Relaxed surfaces of MnCoAs (Pnma)

Miller indices refer to the conventional cell with roughly a = 6.2 Å, b = 3.7 Å, c = 7.0 Å. A slab's termination, or an adsorbate's site, needn't be the most stable one. Unless it was free, the lattice is the bulk crystal's, which may come from another functional.

A (210) slab with C added as an adsorbate (16 As, 1 C, 16 Co and 16 Mn atoms, net moment 60.1 μB), relaxed in RPBE with the first 24 atoms held:
49
Lattice="7.0128 0 0 0 9.5958 0 0 0 22.6957" pbc="T T F"
As 4.388 0.253 5.696
As 6.132 5.051 5.696
Mn 5.69 2.486 6.222
Mn 4.829 7.284 6.222
Co 4 4.546 6.55
Co 6.519 9.344 6.55
Co 3.154 1.993 6.754
Co 0.352 6.79 6.754
As 0.887 1.563 6.979
Mn 1.257 4.136 6.977
As 2.619 6.361 6.979
Mn 2.249 8.934 6.977
As 4.381 3.127 8.347
As 6.138 7.925 8.347
Mn 4.735 0.526 8.384
Mn 5.784 5.324 8.384
Co 6.611 2.612 8.786
Co 3.908 7.409 8.786
Co 0.478 0.121 8.994
Co 3.029 4.919 8.994
Mn 2.221 2.177 9.291
Mn 1.285 6.975 9.291
As 0.848 4.419 9.59
As 2.659 9.216 9.59
As 6.161 1.151 10.604
As 4.372 5.956 10.635
Mn 4.771 3.385 10.875
Mn 5.741 8.204 10.888
Co 3.972 0.669 11.191
Co 6.547 5.453 11.219
Co 0.398 2.958 11.394
Co 3.094 7.749 11.397
Mn 1.225 0.245 11.798
As 2.619 2.455 11.835
Mn 2.298 5.057 11.789
As 0.864 7.262 11.855
As 4.345 8.846 13.149
Mn 5.756 1.404 13.193
As 6.069 3.953 13.158
Mn 4.729 6.265 13.384
Co 3.822 3.557 13.454
Co 2.983 1.046 13.649
Co 6.581 8.257 13.612
Co 0.372 5.812 13.712
Mn 1.261 3.059 13.956
Mn 2.202 7.885 13.999
As 0.845 0.52 14.473
As 2.584 5.289 14.477
C 6.212 6.806 14.552

A (210) slab with O added as an adsorbate (16 As, 16 Co, 16 Mn and 1 O atoms, net moment 58.8 μB), relaxed in RPBE with the first 24 atoms held:
49
Lattice="7.0128 0 0 0 9.5958 0 0 0 22.6957" pbc="T T F"
As 4.388 0.253 5.696
As 6.132 5.051 5.696
Mn 5.69 2.486 6.222
Mn 4.829 7.284 6.222
Co 4 4.546 6.55
Co 6.519 9.344 6.55
Co 3.154 1.993 6.754
Co 0.352 6.79 6.754
As 0.887 1.563 6.979
Mn 1.257 4.136 6.977
As 2.619 6.361 6.979
Mn 2.249 8.934 6.977
As 4.381 3.127 8.347
As 6.138 7.925 8.347
Mn 4.735 0.526 8.384
Mn 5.784 5.324 8.384
Co 6.611 2.612 8.786
Co 3.908 7.409 8.786
Co 0.478 0.121 8.994
Co 3.029 4.919 8.994
Mn 2.221 2.177 9.291
Mn 1.285 6.975 9.291
As 0.848 4.419 9.59
As 2.659 9.216 9.59
As 6.17 1.147 10.604
As 4.369 5.949 10.635
Mn 4.782 3.382 10.884
Mn 5.752 8.191 10.879
Co 3.983 0.66 11.182
Co 6.548 5.453 11.234
Co 0.41 2.953 11.387
Co 3.104 7.749 11.398
Mn 1.219 0.224 11.823
As 2.627 2.443 11.827
Mn 2.282 5.062 11.8
As 0.872 7.263 11.866
As 4.379 8.851 13.148
Mn 5.783 1.393 13.196
As 6.114 3.943 13.157
Co 3.849 3.56 13.433
Mn 4.779 6.286 13.394
Co 2.995 1.042 13.641
Co 6.616 8.246 13.63
Co 0.42 5.826 13.729
Mn 1.308 3.04 13.957
Mn 2.25 7.907 13.994
As 0.874 0.497 14.497
As 2.613 5.302 14.461
O 6.101 6.753 14.664

A (210) slab (16 As, 16 Co and 16 Mn atoms, net moment 63 μB), relaxed in RPBE with the first 24 atoms held:
48
Lattice="7.0128 0 0 0 9.5958 0 0 0 22.6957" pbc="T T F"
As 4.388 0.253 5.696
As 6.132 5.051 5.696
Mn 5.69 2.486 6.222
Mn 4.829 7.284 6.222
Co 4 4.546 6.55
Co 6.519 9.344 6.55
Co 3.154 1.993 6.754
Co 0.352 6.79 6.754
As 0.887 1.563 6.979
Mn 1.257 4.136 6.977
As 2.619 6.361 6.979
Mn 2.249 8.934 6.977
As 4.381 3.127 8.347
As 6.138 7.925 8.347
Mn 4.735 0.526 8.384
Mn 5.784 5.324 8.384
Co 6.611 2.612 8.786
Co 3.908 7.409 8.786
Co 0.478 0.121 8.994
Co 3.029 4.919 8.994
Mn 2.221 2.177 9.291
Mn 1.285 6.975 9.291
As 0.848 4.419 9.59
As 2.659 9.216 9.59
As 6.165 1.158 10.607
As 4.354 5.957 10.607
Mn 4.792 3.401 10.905
Mn 5.726 8.197 10.903
Co 3.984 0.661 11.203
Co 6.534 5.458 11.205
Co 0.402 2.967 11.409
Co 3.102 7.763 11.41
Mn 1.232 0.256 11.807
As 2.631 2.451 11.85
Mn 2.273 5.057 11.812
As 0.869 7.252 11.851
Mn 5.753 1.438 13.218
As 6.125 4.014 13.219
Mn 4.761 6.233 13.216
As 4.396 8.808 13.219
Co 3.858 3.584 13.444
Co 6.661 8.379 13.452
Co 3.018 1.031 13.648
Co 0.489 5.83 13.651
Mn 1.323 3.091 13.972
Mn 2.185 7.886 13.973
As 0.883 0.526 14.493
As 2.623 5.325 14.498
